Relaxed structures from a DFT study of N(CH3)2 adsorbed on Al-terminated θ-CuAl2(001)

They can include metastable forms and reference structures, such as a clean host or a free molecule. Learned potentials proposed many of the starting structures, and made any amorphous part.

A slab (Al64C2Cu24H6N), relaxed in rev-vdW-DF2 with the first 48 atoms held:
97
Lattice="12.0884 0 0 0 12.0884 0 0 0 25" pbc="T T F"
Al 3.979 0.957 6
Al 10.023 0.957 6
Al 0.957 2.065 6
Al 7.001 2.065 6
Al 5.088 3.979 6
Al 11.132 3.979 6
Al 2.065 5.088 6
Al 8.11 5.088 6
Al 3.979 7.001 6
Al 10.023 7.001 6
Al 0.957 8.11 6
Al 7.001 8.11 6
Al 5.088 10.023 6
Al 11.132 10.023 6
Al 2.065 11.132 6
Al 8.11 11.132 6
Cu 0 0 7.218
Cu 6.044 0 7.218
Cu 3.022 3.022 7.218
Cu 9.066 3.022 7.218
Cu 0 6.044 7.218
Cu 6.044 6.044 7.218
Cu 3.022 9.066 7.218
Cu 9.066 9.066 7.218
Al 2.065 0.957 8.435
Al 8.11 0.957 8.435
Al 5.088 2.065 8.435
Al 11.132 2.065 8.435
Al 0.957 3.979 8.435
Al 7.001 3.979 8.435
Al 3.979 5.088 8.435
Al 10.023 5.088 8.435
Al 2.065 7.001 8.435
Al 8.11 7.001 8.435
Al 5.088 8.11 8.435
Al 11.132 8.11 8.435
Al 0.957 10.023 8.435
Al 7.001 10.023 8.435
Al 3.979 11.132 8.435
Al 10.023 11.132 8.435
Cu 0 0 9.653
Cu 6.044 0 9.653
Cu 3.022 3.022 9.653
Cu 9.066 3.022 9.653
Cu 0 6.044 9.653
Cu 6.044 6.044 9.653
Cu 3.022 9.066 9.653
Cu 9.066 9.066 9.653
Al 3.959 0.937 10.821
Al 9.996 0.974 10.787
Al 0.937 2.067 10.824
Al 6.989 2.077 10.804
Al 5.099 3.967 10.803
Al 11.151 3.978 10.824
Al 2.092 5.07 10.787
Al 8.13 5.108 10.821
Al 3.996 6.974 10.787
Al 10.017 6.995 10.781
Al 7 8.128 10.824
Al 5.089 10.003 10.824
Al 2.072 11.138 10.779
Al 8.092 11.158 10.787
Al 0.938 8.13 10.874
Al 11.152 10.004 10.874
Cu 3.017 2.983 12.119
Cu 9.07 3.061 12.119
Cu 6.083 6.048 12.119
Cu 0.039 6.064 12.14
Cu 3.005 9.027 12.14
Cu 9.085 9.105 12.14
Cu 6.006 12.084 12.119
Cu 12.049 12.069 12.14
Al 2.292 6.776 12.941
Al 9.796 11.356 12.941
Al 2.061 0.902 13.115
Al 5.112 2.091 13.096
Al 11.145 2.106 13.105
Al 0.941 3.939 13.105
Al 6.976 3.954 13.096
Al 10.028 5.142 13.116
Al 8.164 7.005 13.116
Al 5.129 8.123 13.105
Al 11.075 8.055 13.14
Al 6.96 10.008 13.105
Al 1.028 10.092 13.148
Al 3.925 11.127 13.115
Al 7.971 1.096 13.203
Al 4.118 4.948 13.203
N 0.006 9.072 14.581
H 1.497 7.56 14.926
H 10.616 10.596 14.927
C 0.831 8.234 15.487
C 11.264 9.905 15.487
H 0.187 7.606 16.126
H 1.466 8.867 16.129
H 10.613 9.268 16.11
H 11.905 10.515 16.146

A slab (Al64C2Cu24H6N), relaxed in rev-vdW-DF2 with the first 48 atoms held:
97
Lattice="12.0884 0 0 0 12.0884 0 0 0 25" pbc="T T F"
Al 3.979 0.957 6
Al 10.023 0.957 6
Al 0.957 2.065 6
Al 7.001 2.065 6
Al 5.088 3.979 6
Al 11.132 3.979 6
Al 2.065 5.088 6
Al 8.11 5.088 6
Al 3.979 7.001 6
Al 10.023 7.001 6
Al 0.957 8.11 6
Al 7.001 8.11 6
Al 5.088 10.023 6
Al 11.132 10.023 6
Al 2.065 11.132 6
Al 8.11 11.132 6
Cu 0 0 7.218
Cu 6.044 0 7.218
Cu 3.022 3.022 7.218
Cu 9.066 3.022 7.218
Cu 0 6.044 7.218
Cu 6.044 6.044 7.218
Cu 3.022 9.066 7.218
Cu 9.066 9.066 7.218
Al 2.065 0.957 8.435
Al 8.11 0.957 8.435
Al 5.088 2.065 8.435
Al 11.132 2.065 8.435
Al 0.957 3.979 8.435
Al 7.001 3.979 8.435
Al 3.979 5.088 8.435
Al 10.023 5.088 8.435
Al 2.065 7.001 8.435
Al 8.11 7.001 8.435
Al 5.088 8.11 8.435
Al 11.132 8.11 8.435
Al 0.957 10.023 8.435
Al 7.001 10.023 8.435
Al 3.979 11.132 8.435
Al 10.023 11.132 8.435
Cu 0 0 9.653
Cu 6.044 0 9.653
Cu 3.022 3.022 9.653
Cu 9.066 3.022 9.653
Cu 0 6.044 9.653
Cu 6.044 6.044 9.653
Cu 3.022 9.066 9.653
Cu 9.066 9.066 9.653
Al 2.084 11.162 10.747
Al 10.024 0.961 10.828
Al 0.96 2.062 10.84
Al 6.98 2.058 10.801
Al 5.103 3.95 10.77
Al 11.129 3.961 10.814
Al 2.082 5.115 10.79
Al 3.988 6.986 10.805
Al 10.012 6.995 10.819
Al 0.95 8.128 10.818
Al 7.006 8.113 10.814
Al 5.115 10.005 10.798
Al 11.162 10.036 10.827
Al 8.123 11.155 10.815
Al 3.965 0.995 10.882
Al 8.115 5.082 10.855
Cu 2.995 3.056 12.068
Cu 6.082 6.01 12.127
Cu 12.081 6.071 12.12
Cu 3.039 9.011 12.103
Cu 9.095 9.094 12.129
Cu 0.07 0.05 12.177
Cu 5.99 0.034 12.175
Cu 9.007 3.022 12.156
Al 3.808 11.155 12.916
Al 0.88 3.961 13.038
Al 8.116 0.908 13.116
Al 11.123 2.102 13.134
Al 6.741 3.732 13.063
Al 3.995 5.097 13.064
Al 9.994 5.12 13.111
Al 2.117 6.931 13.092
Al 8.16 6.996 13.113
Al 5.158 8.119 13.09
Al 11.234 8.219 13.079
Al 6.981 10.007 13.096
Al 1.039 10.07 13.139
Al 10.031 11.192 13.106
Al 2.121 1.106 13.395
Al 4.77 1.958 13.474
N 3.397 1.593 14.966
H 2.784 3.63 15.114
H 3.999 11.679 15.404
C 3.069 2.793 15.768
C 3.746 0.525 15.928
H 2.225 2.584 16.448
H 3.935 3.11 16.377
H 4.619 0.822 16.537
H 2.901 0.318 16.608
